Relaxed structures from a DFT study of these cases:
- the reaction O-H* + Hf(MeCp)2Me(OMe) → O-Hf(MeCp)2Me* + MeOH (Hf(MeCp)2Me(OMe) = methoxo(methyl)bis(methylcyclopentadienyl)hafnium) at a full inhibitor layer of (dimethylamino)trimethylsilane (bound by SiMe3(NMe2) + H* → SiC3H9* + C2H7N; 2.8 per nm²), less one molecule per cell, on amorphous SiO2 with 4.1 OH per nm²
- methoxo(methyl)bis(methylcyclopentadienyl)hafnium adsorbed on a full inhibitor layer of (dimethylamino)trimethylsilane (bound by SiMe3(NMe2) + H* → SiC3H9* + C2H7N; 2.8 per nm²), less one molecule per cell, on amorphous SiO2 with 4.1 OH per nm²
- the reaction O-H* + Hf(MeCp)2Me(OMe) → O-Hf(MeCp)2(OMe)* + CH4 (Hf(MeCp)2Me(OMe) = methoxo(methyl)bis(methylcyclopentadienyl)hafnium) at a full inhibitor layer of (dimethylamino)trimethylsilane (bound by SiMe3(NMe2) + H* → SiC3H9* + C2H7N; 2.8 per nm²), less one molecule per cell, on amorphous SiO2 with 4.1 OH per nm²
- the reaction O-[C3H9Si]* + Hf(MeCp)2Me(OMe) → O-Hf(MeCp)2(OMe)* + [C3H9Si]Me (Hf(MeCp)2Me(OMe) = methoxo(methyl)bis(methylcyclopentadienyl)hafnium) at a full inhibitor layer of (dimethylamino)trimethylsilane (bound by SiMe3(NMe2) + H* → SiC3H9* + C2H7N; 2.8 per nm²), less one molecule per cell, on amorphous SiO2 with 4.1 OH per nm²
- the reaction O-[C3H9Si]* + Hf(MeCp)2Me(OMe) → O-Hf(MeCp)2(OMe)* + [C3H9Si]Me (Hf(MeCp)2Me(OMe) = methoxo(methyl)bis(methylcyclopentadienyl)hafnium) at a full inhibitor layer of (dimethylamino)trimethylsilane (bound by SiMe3(NMe2) + H* → SiC3H9* + C2H7N; 2.8 per nm²) on amorphous SiO2 with 4.1 OH per nm²
- the reaction O-H* + Hf(MeCp)2Me(OMe) → O-Hf(MeCp)2Me* + MeOH (Hf(MeCp)2Me(OMe) = methoxo(methyl)bis(methylcyclopentadienyl)hafnium) at a full inhibitor layer of (dimethylamino)trimethylsilane (bound by SiMe3(NMe2) + H* → SiC3H9* + C2H7N; 2.8 per nm²) on amorphous SiO2 with 4.1 OH per nm²
- methoxo(methyl)bis(methylcyclopentadienyl)hafnium adsorbed on a full inhibitor layer of (dimethylamino)trimethylsilane (bound by SiMe3(NMe2) + H* → SiC3H9* + C2H7N; 2.8 per nm²) on amorphous SiO2 with 4.1 OH per nm²
- the reaction O-H* + Hf(MeCp)2Me(OMe) → O-Hf(MeCp)2(OMe)* + CH4 (Hf(MeCp)2Me(OMe) = methoxo(methyl)bis(methylcyclopentadienyl)hafnium) at a full inhibitor layer of (dimethylamino)trimethylsilane (bound by SiMe3(NMe2) + H* → SiC3H9* + C2H7N; 2.8 per nm²) on amorphous SiO2 with 4.1 OH per nm²

They can include metastable forms and reference structures, such as a clean host or a free molecule. Learned potentials proposed many of the starting structures, and made any amorphous part.

A slab (C9H36O60Si32), relaxed in r2SCAN+rVV10 with the first 34 atoms held:
137
Lattice="12.0481 0 0 -0.1842 12.0409 0 0 0 27.5" pbc="T T F"
H 6.495 8.504 6
H 1.397 2.37 6.221
H 5.891 4.253 6.189
H 11.44 11.547 6.235
O 0.269 11.591 6.618
O 0.771 2.226 6.933
O 8.161 3.645 7.092
H 10.633 4.226 7.212
Si 6.606 3.958 7.436
Si 6.571 8.685 7.449
Si 0.771 0.764 7.654
O 7.192 10.182 7.743
H 2.94 4.14 7.884
Si 9.444 3.98 8.027
O 5.941 2.668 8.148
O 7.549 7.546 8.092
O 5.076 8.57 8.086
O 2.237 0.405 8.21
O 6.488 5.182 8.481
O 9.145 0.083 8.704
O 11.695 0.874 8.784
O 9.067 5.368 8.81
O 3.884 10.753 8.875
O 9.703 2.679 8.951
Si 7.654 6.183 8.968
Si 7.948 10.878 9
Si 3.326 0.06 9.347
Si 10.2 1.178 9.301
Si 4.285 9.267 9.312
O 8.806 9.659 9.647
O 2.968 8.441 9.835
O 6.863 11.426 10.101
O 5.329 9.28 10.562
O 2.308 11.819 10.685
Si 3.024 4.302 9.328
O 3.054 5.897 9.452
O 4.474 1.159 9.663
Si 5.363 2.511 9.659
O 4.383 3.737 9.996
O 1.804 3.618 10.152
O 7.31 6.461 10.519
Si 2.866 7.019 10.568
O 6.561 2.629 10.757
O 10.329 1.072 10.904
Si 9.199 9.482 11.219
O 1.416 6.769 11.25
O 10.674 10.034 11.512
O 11.747 3.242 11.554
O 4.137 7.038 11.588
Si 1.318 3.32 11.67
O 9.017 7.966 11.725
Si 7.099 11.476 11.715
O 9.064 3.162 11.815
Si 10.48 2.321 11.921
Si 4.975 8.405 11.925
Si 7.595 2.441 11.984
Si 7.67 7.092 11.958
Si 1.993 0.29 12.131
O 7.916 0.868 12.081
O 8.171 10.357 12.093
O 1.984 1.927 12.203
O 0.299 11.846 12.371
O 6.413 7.97 12.52
O 1.703 4.581 12.646
Si 1.178 6.133 12.729
O 5.861 11.271 12.736
Si 11.368 10.655 12.836
O 3.989 9.258 12.877
O 7.977 5.948 13.039
O 11.714 6.145 13.314
O 2.728 11.613 13.258
O 10.708 1.846 13.434
O 7.061 2.88 13.449
O 0.178 9.415 13.423
H 9.385 3.844 13.604
O 1.928 7.229 13.682
O 10.285 11.322 13.861
Si 3.355 10.283 13.959
Si 1.124 8.491 14.365
Si 5.918 11.352 14.384
Si 10.194 0.759 14.526
O 9.398 4.251 14.48
Si 8.616 5.688 14.501
H 4.162 3.441 14.689
O 6.098 0.866 14.804
Si 7.253 1.993 14.823
O 9.725 6.826 14.849
O 8.664 1.192 14.869
Si 11.307 6.485 14.883
O 2.271 9.5 14.888
O 4.523 10.761 14.948
H 2.002 1.47 15.002
H 5.016 4.96 14.998
O 7.152 10.543 14.992
H 0.986 2.917 15.064
O 0.113 7.774 15.412
C 4.445 4.154 15.468
C 1.483 2.158 15.674
H 11.163 4.46 15.661
O 7.519 5.659 15.676
H 9.641 9.069 15.68
O 11.011 0.858 15.887
H 3.525 4.59 15.865
O 11.683 5.249 15.86
H 7.363 4.745 15.968
O 6.944 2.936 16.101
H 2.244 2.67 16.262
H 6.595 7.755 16.26
Si 7.544 10.037 16.54
C 9.353 9.635 16.563
H 9.964 10.539 16.604
H 1.134 11.06 16.638
H 4.383 1.094 16.826
Si 0.291 1.266 16.785
Si 5.456 3.353 16.809
H 5.408 8.885 16.93
C 6.459 8.587 16.952
H 9.597 9.026 17.438
C 0.849 11.736 17.447
H 7.909 0.3 17.477
C 4.625 1.867 17.556
C 7.175 11.429 17.725
H 6.109 11.66 17.731
H 11.371 3.314 17.81
H 6.251 5.494 17.818
H 3.694 2.19 18.032
H 6.681 8.215 17.956
H 1.75 11.946 18.029
H 0.148 11.205 18.096
C 11.75 2.356 18.173
C 5.864 4.541 18.179
H 5.25 1.429 18.336
H 10.951 1.867 18.735
H 7.454 11.139 18.742
H 4.959 4.748 18.757
H 0.516 2.572 18.87
H 6.598 4.108 18.863

A slab (C23H56HfO61Si32), relaxed in r2SCAN+rVV10 with the first 34 atoms held:
173
Lattice="12.0481 0 0 -0.1842 12.0409 0 0 0 32.5" pbc="T T F"
H 6.495 8.504 6
H 1.397 2.37 6.221
H 5.891 4.253 6.189
H 11.44 11.547 6.236
O 0.269 11.591 6.618
O 0.771 2.226 6.933
O 8.161 3.645 7.092
H 10.633 4.226 7.212
Si 6.606 3.958 7.436
Si 6.571 8.685 7.449
Si 0.771 0.764 7.654
O 7.192 10.182 7.744
H 2.94 4.14 7.884
Si 9.444 3.98 8.027
O 5.941 2.668 8.148
O 7.549 7.546 8.092
O 5.076 8.57 8.086
O 2.237 0.405 8.21
O 6.488 5.182 8.481
O 9.145 0.083 8.704
O 11.695 0.874 8.784
O 9.067 5.368 8.81
O 3.884 10.753 8.875
O 9.703 2.679 8.951
Si 7.654 6.183 8.968
Si 7.948 10.878 9.001
Si 3.326 0.06 9.347
Si 10.2 1.178 9.301
Si 4.285 9.267 9.312
O 8.806 9.659 9.647
O 2.968 8.441 9.835
O 6.863 11.426 10.101
O 5.329 9.28 10.562
O 2.308 11.819 10.685
Si 3.004 4.309 9.332
O 2.984 5.901 9.495
O 4.467 1.168 9.662
Si 5.356 2.521 9.659
O 4.372 3.751 9.986
O 1.789 3.602 10.144
O 7.332 6.458 10.523
Si 2.828 7.034 10.607
O 6.545 2.643 10.763
O 10.356 1.094 10.905
Si 9.185 9.505 11.226
O 1.394 6.781 11.348
O 10.653 10.081 11.511
O 11.759 3.275 11.601
O 4.118 7.052 11.606
O 9.068 3.19 11.727
Si 1.333 3.326 11.675
O 9.031 7.987 11.73
Si 7.099 11.515 11.709
Si 10.466 2.358 11.914
Si 4.999 8.397 11.925
Si 7.618 2.48 11.964
Si 7.708 7.076 11.965
Si 1.996 0.311 12.115
O 7.938 0.899 12.063
O 8.147 10.373 12.1
O 2.015 1.942 12.202
O 0.289 11.911 12.345
O 6.429 7.934 12.517
O 1.775 4.569 12.652
O 5.835 11.359 12.707
Si 1.215 6.097 12.829
Si 11.391 10.696 12.808
O 4.055 9.276 12.897
O 8.073 5.937 13.029
O 2.724 11.613 13.224
O 0.277 9.465 13.309
O 10.685 1.884 13.438
O 7.099 2.917 13.434
O 11.832 5.963 13.599
O 1.959 7.234 13.74
Si 3.381 10.314 13.937
O 10.348 11.342 13.89
H 10.217 3.986 14.109
Si 1.159 8.55 14.316
Si 5.888 11.442 14.351
Si 10.201 0.785 14.535
H 4.452 3.044 14.493
Si 8.702 5.658 14.497
O 9.424 4.205 14.603
H 1.712 1.108 14.745
O 6.103 0.943 14.795
Si 7.293 2.04 14.806
H 4.789 4.748 14.826
O 8.661 1.173 14.868
O 9.761 6.848 14.853
O 2.321 9.517 14.867
O 7.086 10.574 14.944
O 4.498 10.865 14.942
Si 11.34 6.55 15.082
C 4.42 3.817 15.265
O 0.09 7.956 15.365
H 3.374 3.952 15.534
H 1.315 2.602 15.576
O 7.554 5.623 15.627
C 1.625 1.564 15.731
O 10.976 0.93 15.925
H 7.416 4.713 15.943
H 6.661 7.673 16.046
H 9.611 9.237 15.996
H 0.05 10.328 16.006
O 6.994 2.967 16.104
H 2.623 1.559 16.169
H 2.369 5.637 16.339
O 11.628 5.615 16.336
Si 7.322 10.037 16.505
H 5.308 8.651 16.632
H 9.579 10.915 16.563
Si 0.35 0.658 16.732
Si 5.455 3.331 16.735
C 6.379 8.458 16.746
C 9.145 9.924 16.704
C 0.449 10.869 16.861
H 4.58 1.012 17.039
H 1.505 10.618 16.971
H 10.068 3.062 17.163
C 2.275 5.517 17.407
H 11.23 8.52 17.405
H 6.003 5.644 17.529
H 7.304 0.232 17.587
H 1.862 3.343 17.648
C 4.767 1.88 17.671
H 9.382 9.609 17.717
H -0.083 10.51 17.744
C 6.692 11.279 17.739
H 5.605 11.363 17.718
H 9.105 6.902 17.765
H 6.539 8.071 17.757
H 9.112 4.321 17.953
C 5.72 4.69 17.975
H 3.826 2.186 18.136
C 9.855 3.533 18.127
C 2.003 4.313 18.098
H 2.517 7.602 18.128
Hf -0.054 5.709 18.32
C 2.338 6.56 18.35
C 11.009 7.954 18.29
C 0.213 1.228 18.485
H 5.446 1.582 18.471
H 4.801 4.84 18.546
C 9.891 7.092 18.485
H 0.014 2.29 18.609
O 11.041 4.045 18.695
H 6.502 4.387 18.678
H 6.975 10.947 18.743
H 9.415 2.782 18.792
H 11.461 0.672 18.983
H 1.146 0.979 19.002
C 1.92 4.602 19.489
C 11.791 7.921 19.455
C 2.124 5.993 19.631
H 0.652 8.478 19.622
H 9.373 11.146 19.676
H 8.12 5.488 19.831
C 9.987 6.529 19.774
H 9.396 9.467 20.259
C 9.014 5.616 20.439
C 11.192 7.002 20.353
H 0.714 3.151 20.529
H 2.446 2.85 20.604
C 1.687 3.637 20.607
H 9.45 4.632 20.619
H 2.116 6.526 20.57
C 9.427 10.513 20.56
H 10.358 10.707 21.089
H 8.585 10.734 21.214
H 11.552 6.747 21.34
H 8.709 6.029 21.403
H 1.74 4.149 21.569

A slab (C22H52HfO61Si32), relaxed in r2SCAN+rVV10 with the first 34 atoms held:
168
Lattice="12.0481 0 0 -0.1842 12.0409 0 0 0 32.5" pbc="T T F"
H 6.495 8.504 6
H 1.397 2.37 6.221
H 5.891 4.253 6.189
H 11.44 11.547 6.236
O 0.269 11.591 6.618
O 0.771 2.226 6.933
O 8.161 3.645 7.092
H 10.633 4.226 7.212
Si 6.606 3.958 7.436
Si 6.571 8.685 7.449
Si 0.771 0.764 7.654
O 7.192 10.182 7.744
H 2.94 4.14 7.884
Si 9.444 3.98 8.027
O 5.941 2.668 8.148
O 7.549 7.546 8.092
O 5.076 8.57 8.086
O 2.237 0.405 8.21
O 6.488 5.182 8.481
O 9.145 0.083 8.704
O 11.695 0.874 8.784
O 9.067 5.368 8.81
O 3.884 10.753 8.875
O 9.703 2.679 8.951
Si 7.654 6.183 8.968
Si 7.948 10.878 9.001
Si 3.326 0.06 9.347
Si 10.2 1.178 9.301
Si 4.285 9.267 9.312
O 8.806 9.659 9.647
O 2.968 8.441 9.835
O 6.863 11.426 10.101
O 5.329 9.28 10.562
O 2.308 11.819 10.685
Si 3.004 4.306 9.331
O 2.984 5.898 9.494
O 4.466 1.168 9.662
Si 5.354 2.521 9.658
O 4.372 3.751 9.986
O 1.79 3.596 10.141
O 7.322 6.463 10.518
Si 2.83 7.033 10.604
O 6.543 2.639 10.762
O 10.356 1.097 10.906
Si 9.186 9.503 11.226
O 1.395 6.782 11.342
O 10.652 10.078 11.523
O 11.756 3.278 11.595
O 4.12 7.049 11.604
O 9.061 3.191 11.725
Si 1.33 3.323 11.672
O 9.029 7.984 11.726
Si 7.1 11.513 11.711
Si 10.461 2.366 11.912
Si 4.999 8.394 11.923
Si 7.612 2.479 11.964
Si 7.703 7.077 11.958
Si 1.996 0.305 12.118
O 7.937 0.898 12.065
O 8.149 10.371 12.101
O 2.007 1.936 12.202
O 0.293 11.898 12.358
O 6.429 7.935 12.518
O 1.774 4.567 12.645
O 5.844 11.35 12.719
Si 1.213 6.095 12.82
Si 11.382 10.694 12.825
O 4.054 9.273 12.893
O 8.065 5.924 13.007
O 2.727 11.61 13.229
O 0.248 9.456 13.347
O 10.682 1.896 13.438
O 7.084 2.913 13.432
O 11.823 5.965 13.575
O 1.952 7.228 13.738
Si 3.384 10.307 13.938
O 10.34 11.357 13.9
H 10.217 3.965 14.176
Si 1.153 8.536 14.332
Si 5.895 11.436 14.364
Si 10.197 0.803 14.54
H 4.351 3.063 14.539
Si 8.69 5.656 14.476
O 9.39 4.195 14.604
H 1.692 1.239 14.707
O 6.099 0.939 14.807
Si 7.281 2.047 14.808
H 4.802 4.752 14.807
O 9.753 6.847 14.821
O 8.658 1.19 14.878
O 2.325 9.503 14.863
O 4.505 10.849 14.945
O 7.1 10.583 14.97
Si 11.329 6.534 15.062
C 4.392 3.859 15.287
O 0.099 7.92 15.39
H 1.321 2.673 15.645
H 3.366 4.07 15.586
O 7.536 5.648 15.601
C 1.63 1.626 15.724
O 10.984 0.961 15.925
H 7.388 4.745 15.928
H 0.061 10.357 15.923
H 2.636 1.588 16.141
O 6.972 2.984 16.097
H 6.754 7.706 16.126
H 9.694 9.337 16.08
O 11.58 5.551 16.286
H 2.307 5.736 16.47
Si 7.365 10.089 16.541
H 9.596 11.03 16.589
Si 0.372 0.672 16.702
Si 5.444 3.367 16.74
H 5.388 8.658 16.721
C 6.465 8.493 16.823
C 9.192 10.031 16.756
C 0.473 10.882 16.781
H 1.529 10.627 16.877
H 4.575 1.052 17.071
H 9.153 6.996 17.282
C 2.155 5.59 17.528
H 5.944 5.704 17.483
H 7.289 0.309 17.557
H 9.195 3.918 17.563
H 11.312 8.573 17.641
C 4.759 1.926 17.694
H 1.89 3.388 17.706
H -0.05 10.511 17.665
C 6.712 11.348 17.748
H 5.624 11.399 17.743
H 6.651 8.121 17.835
H 9.427 9.756 17.783
H 9.866 2.326 17.92
C 5.719 4.749 17.956
H 3.817 2.232 18.158
C 1.929 4.355 18.18
C 9.753 7.067 18.177
C 9.724 3.334 18.324
Hf 11.802 5.627 18.293
H 2.179 7.674 18.298
C 10.887 7.903 18.368
C 0.276 1.183 18.477
H 5.44 1.637 18.497
C 2.075 6.616 18.488
H 0.056 2.237 18.63
O 10.971 3.895 18.65
H 6.54 4.498 18.634
H 4.815 4.873 18.559
H 7.023 11.059 18.757
H 11.555 0.595 18.987
H 1.233 0.944 18.952
H 9.089 3.261 19.216
C 9.574 6.319 19.351
H 8.818 5.565 19.51
C 1.739 4.607 19.568
C 1.823 6.004 19.745
C 11.369 7.681 19.676
H 0.166 8.178 20.127
C 10.585 6.672 20.284
H 0.587 3.07 20.546
H 2.33 2.865 20.662
C 1.529 3.608 20.659
H 1.733 6.51 20.694
H 1.527 4.103 21.631
H 10.618 5.023 21.659
C 10.744 6.108 21.658
H 11.73 6.333 22.068
H 10.001 6.526 22.342

A slab (C9H36O60Si32), relaxed in r2SCAN+rVV10 with the first 34 atoms held:
137
Lattice="12.0481 0 0 -0.1842 12.0409 0 0 0 27.5" pbc="T T F"
H 6.495 8.504 6
H 1.397 2.37 6.221
H 5.891 4.253 6.189
H 11.44 11.547 6.235
O 0.269 11.591 6.618
O 0.771 2.226 6.933
O 8.161 3.645 7.092
H 10.633 4.226 7.212
Si 6.606 3.958 7.436
Si 6.571 8.685 7.449
Si 0.771 0.764 7.654
O 7.192 10.182 7.743
H 2.94 4.14 7.884
Si 9.444 3.98 8.027
O 5.941 2.668 8.148
O 7.549 7.546 8.092
O 5.076 8.57 8.086
O 2.237 0.405 8.21
O 6.488 5.182 8.481
O 9.145 0.083 8.704
O 11.695 0.874 8.784
O 9.067 5.368 8.81
O 3.884 10.753 8.875
O 9.703 2.679 8.951
Si 7.654 6.183 8.968
Si 7.948 10.878 9
Si 3.326 0.06 9.347
Si 10.2 1.178 9.301
Si 4.285 9.267 9.312
O 8.806 9.659 9.647
O 2.968 8.441 9.835
O 6.863 11.426 10.101
O 5.329 9.28 10.562
O 2.308 11.819 10.685
Si 3.013 4.303 9.326
O 3.044 5.899 9.45
O 4.472 1.16 9.66
Si 5.355 2.515 9.656
O 4.372 3.739 9.99
O 1.795 3.618 10.148
O 7.288 6.453 10.515
Si 2.861 7.018 10.567
O 6.54 2.638 10.76
O 10.336 1.1 10.907
Si 9.212 9.479 11.212
O 1.414 6.772 11.255
O 10.691 10.015 11.506
O 11.737 3.275 11.553
O 4.139 7.037 11.583
O 9.039 3.188 11.746
Si 1.305 3.325 11.667
O 9.007 7.961 11.702
Si 7.114 11.476 11.72
Si 10.45 2.375 11.915
Si 7.671 7.078 11.942
Si 4.971 8.405 11.919
Si 7.6 2.463 11.965
Si 1.995 0.294 12.13
O 7.9 0.88 12.07
O 8.201 10.366 12.092
O 1.971 1.929 12.199
O 0.31 11.832 12.372
O 6.41 7.962 12.53
O 1.715 4.582 12.64
Si 1.183 6.129 12.732
Si 11.38 10.641 12.83
O 5.916 11.218 12.784
O 3.991 9.257 12.877
O 7.985 5.951 13.045
O 11.725 6.136 13.328
O 2.741 11.621 13.254
O 10.689 1.882 13.423
O 7.068 2.874 13.441
O 0.182 9.397 13.422
O 1.946 7.221 13.681
O 10.304 11.322 13.852
Si 3.352 10.285 13.956
Si 1.134 8.478 14.363
Si 5.928 11.324 14.429
Si 10.21 0.769 14.496
Si 8.351 6.162 14.619
H 4.273 3.539 14.666
O 9.713 7.037 14.716
O 6.085 0.85 14.812
O 8.662 1.149 14.827
Si 7.258 1.951 14.778
H 5.197 5.041 14.815
H 6.63 7.551 14.81
Si 11.243 6.535 14.856
O 2.271 9.5 14.882
H 1.966 1.742 14.973
O 4.519 10.738 14.957
H 0.843 3.11 15.129
O 7.121 10.53 15.146
O 7.115 6.917 15.35
C 4.616 4.301 15.371
O 8.721 4.793 15.389
O 0.136 7.753 15.413
C 1.411 2.36 15.685
H 8.043 4.162 15.712
H 3.729 4.808 15.762
O 11.019 0.881 15.861
H 10.553 4.781 15.922
O 11.383 5.282 15.864
O 7.029 2.919 16.059
H 2.143 2.899 16.292
H 9.313 8.625 16.33
H 9.977 10.258 16.348
H 1.332 11.267 16.538
Si 0.279 1.353 16.763
Si 5.619 3.562 16.751
C 9.25 9.594 16.822
Si 7.546 10.311 16.761
H 4.38 1.413 16.944
H 6.206 8.237 17.118
H 8.544 0.559 17.351
C 0.928 11.847 17.37
H 6.79 0.441 17.54
H 6.72 5.661 17.471
H 5.275 9.692 17.504
C 4.681 2.213 17.624
C 6.263 9.228 17.566
C 7.546 11.944 17.663
H 11.3 3.337 17.82
H 9.551 9.465 17.866
H 0.229 11.204 17.91
H 1.941 0.039 18.041
C 6.218 4.829 17.966
H 3.774 2.635 18.067
C 11.677 2.375 18.175
H 5.266 1.778 18.437
H 5.375 5.241 18.527
H 6.503 9.1 18.625
H 10.868 1.863 18.7
H 6.909 4.382 18.684
H 7.668 11.745 18.732
H 0.421 2.583 18.9

A slab (C23H56HfO61Si32), relaxed in r2SCAN+rVV10 with the first 34 atoms held:
173
Lattice="12.0481 0 0 -0.1842 12.0409 0 0 0 32.5" pbc="T T F"
H 6.495 8.504 6
H 1.397 2.37 6.221
H 5.891 4.253 6.189
H 11.44 11.547 6.236
O 0.269 11.591 6.618
O 0.771 2.226 6.933
O 8.161 3.645 7.092
H 10.633 4.226 7.212
Si 6.606 3.958 7.436
Si 6.571 8.685 7.449
Si 0.771 0.764 7.654
O 7.192 10.182 7.744
H 2.94 4.14 7.884
Si 9.444 3.98 8.027
O 5.941 2.668 8.148
O 7.549 7.546 8.092
O 5.076 8.57 8.086
O 2.237 0.405 8.21
O 6.488 5.182 8.481
O 9.145 0.083 8.704
O 11.695 0.874 8.784
O 9.067 5.368 8.81
O 3.884 10.753 8.875
O 9.703 2.679 8.951
Si 7.654 6.183 8.968
Si 7.948 10.878 9.001
Si 3.326 0.06 9.347
Si 10.2 1.178 9.301
Si 4.285 9.267 9.312
O 8.806 9.659 9.647
O 2.968 8.441 9.835
O 6.863 11.426 10.101
O 5.329 9.28 10.562
O 2.308 11.819 10.685
Si 2.999 4.317 9.328
O 2.988 5.909 9.486
O 4.465 1.168 9.661
Si 5.345 2.525 9.652
O 4.366 3.754 9.982
O 1.783 3.621 10.139
O 7.326 6.45 10.524
Si 2.824 7.033 10.607
O 6.536 2.647 10.748
O 10.343 1.113 10.909
Si 9.216 9.51 11.216
O 1.39 6.783 11.341
O 10.676 10.098 11.506
O 11.753 3.284 11.573
O 4.127 7.044 11.596
O 9.044 3.208 11.705
Si 1.322 3.341 11.669
O 9.04 7.99 11.707
Si 7.112 11.495 11.716
Si 10.45 2.398 11.908
Si 7.607 2.485 11.943
Si 4.992 8.395 11.917
Si 7.72 7.079 11.95
Si 2.012 0.321 12.118
O 7.902 0.9 12.068
O 8.192 10.382 12.099
O 2.02 1.953 12.177
O 0.312 11.915 12.381
O 6.433 7.94 12.521
O 1.749 4.582 12.653
Si 1.187 6.114 12.831
Si 11.386 10.713 12.825
O 5.904 11.245 12.765
O 4.041 9.263 12.887
O 8.09 5.972 13.054
O 2.769 11.634 13.22
O 0.233 9.466 13.345
O 10.646 1.923 13.428
O 7.084 2.921 13.412
O 11.809 6.014 13.598
O 1.954 7.253 13.725
Si 3.382 10.31 13.931
O 10.333 11.381 13.89
H 4.249 3.112 14.327
Si 1.142 8.549 14.329
H 4.95 4.731 14.441
Si 5.917 11.369 14.407
Si 10.18 0.83 14.518
H 1.571 1.244 14.53
Si 8.425 6.155 14.645
O 6.062 0.899 14.756
Si 7.226 2.01 14.758
O 9.775 7.027 14.824
H 6.684 7.544 14.785
O 8.63 1.205 14.867
O 2.304 9.535 14.851
C 4.411 3.959 14.998
O 4.518 10.785 14.957
Si 11.316 6.566 15.1
O 7.105 10.58 15.134
H 1.182 2.779 15.273
H 3.431 4.361 15.262
O 7.147 6.895 15.325
O 8.712 4.77 15.423
O 0.123 7.947 15.412
C 1.55 1.77 15.481
H 7.959 4.215 15.71
H 2.578 1.832 15.834
O 10.957 1.015 15.906
O 6.897 2.977 16.02
H 9.71 9.461 16.142
H 0.214 10.485 16.056
O 11.506 5.596 16.327
H 2.065 6.203 16.254
Si 5.352 3.492 16.533
Si 0.4 0.868 16.621
H 9.805 11.154 16.637
C 9.323 10.201 16.844
Si 7.497 10.411 16.759
C 0.624 11.114 16.845
H 4.434 1.202 16.946
H 10.187 4.38 16.884
H 1.701 10.946 16.894
H 1.736 3.688 17.129
H 6.142 5.755 17.172
H 5.473 9.081 17.193
C 2.071 5.883 17.284
H 9.587 7.444 17.251
H 6.891 8.032 17.252
H 2.422 8.586 17.323
H 7.64 0.817 17.359
C 4.57 2.121 17.517
C 6.517 9.019 17.512
H 9.548 2.246 17.623
C 1.901 4.553 17.748
C 5.603 4.94 17.655
H -0.09 8.625 17.695
C 7.026 11.929 17.732
H 6.129 0.005 17.785
O 10.325 4.149 17.824
H 0.185 10.775 17.786
H 3.598 2.457 17.883
H 9.617 9.905 17.852
H 4.621 5.319 17.953
H 8.393 3.48 18.193
C 10.126 7.459 18.185
C 0.317 1.572 18.326
H 0.046 2.622 18.343
C 9.424 3.128 18.253
C 2.622 8.176 18.313
H 5.187 1.898 18.391
C 2.25 6.734 18.387
C 11.386 8.069 18.417
Hf 11.882 5.71 18.494
H 3.693 8.285 18.505
H 6.129 4.649 18.567
H 7.989 5.843 18.583
H 6.538 9.123 18.601
H 1.29 1.46 18.815
H 7.386 11.787 18.756
H 11.636 1.02 18.925
H 2.102 8.793 19.047
C 1.981 4.581 19.155
H 9.667 2.88 19.282
C 9.693 6.84 19.369
C 8.403 6.122 19.549
C 2.152 5.926 19.553
H 1.891 3.736 19.817
C 11.717 7.836 19.777
H 7.669 6.759 20.051
H 11.757 3.322 20.213
H 8.517 5.218 20.151
C 11.477 4.37 20.344
H 0.553 8.177 20.289
C 10.69 7.066 20.35
H 2.232 6.275 20.572
H 10.43 4.38 20.659
H 0.009 4.739 21.197
H 10.663 6.7 21.364
